Relaxed point defects in Zr3Au4Sn4 (I-42m)

Each is one defect in a periodic cell, named by the atoms that it adds and removes. Nearby atoms may have rearranged, and its site needn't be the most stable one. Unless it was free, the lattice is the bulk crystal's, which may come from another functional.

One Sn vacancy (Au24Sn23Zr18), relaxed in r2SCAN:
65
Lattice="-9.6735 3.2245 -6.432 -3.2245 -9.6735 6.432 3.2245 29.0204 -6.432" pbc="T T T"
Sn -3.266 29.042 -9.944
Zr -6.46 22.563 -9.624
Sn -6.451 25.784 -9.462
Au -8.075 14.505 -8.13
Au -4.771 24.118 -8.065
Au -1.722 27.505 -8.108
Au -8.145 21.041 -8.013
Sn -6.483 9.688 -6.452
Zr -9.628 16.043 -6.506
Sn -6.424 16.097 -6.456
Sn -9.668 6.434 -6.411
Zr -3.208 16.138 -6.419
Sn -3.199 19.353 -6.418
Sn -6.453 22.588 -6.416
Zr -3.22 22.576 -6.435
Zr -9.676 3.22 -6.256
Au -4.763 8.157 -4.819
Au -8.142 11.214 -4.782
Au -4.765 14.583 -4.787
Au -8.144 17.621 -4.837
Au -1.676 17.672 -4.762
Au -4.748 21.033 -4.795
Au 1.695 21.02 -4.808
Au -1.679 24.108 -4.792
Au -8.125 4.772 -4.7
Sn 0.02 12.854 -3.503
Sn -6.426 6.479 -3.389
Sn -6.455 12.9 -3.411
Sn 0.009 19.349 -3.374
Zr -9.717 -0.053 -3.256
Zr -6.41 3.265 -3.236
Zr -9.632 6.482 -3.229
Zr -3.231 6.454 -3.23
Zr -6.447 9.682 -3.213
Zr -3.227 12.889 -3.22
Zr -6.461 16.118 -3.217
Zr 0.012 16.127 -3.188
Zr -3.219 19.363 -3.194
Zr -0.005 22.545 -3.209
Sn -9.686 9.683 -2.989
Sn -3.231 9.678 -3.03
Sn -3.226 16.121 -3.003
Au -8.067 1.603 -1.707
Au -1.519 14.399 -1.67
Au -11.365 -1.573 -1.629
Au -4.888 4.922 -1.628
Au -7.975 8.014 -1.623
Au -1.565 7.983 -1.633
Au -4.902 11.359 -1.636
Zr -6.523 0.056 -0.084
Sn -6.445 -3.21 -0.006
Sn -3.244 -0.026 -0.002
Sn -6.478 3.253 -0.027
Zr -0.01 6.439 0.001
Sn -3.228 6.462 0.019
Sn 0.005 9.642 -0.014
Sn -3.209 12.894 0.001
Sn -0.023 16.101 -0.001
Au -4.948 1.533 1.593
Au -1.544 4.918 1.647
Au -1.567 -1.569 1.707
Sn -3.245 -3.253 3.06
Zr -3.274 -0.041 3.174
Sn -6.433 -6.457 3.438
Au -4.755 -8.151 4.847
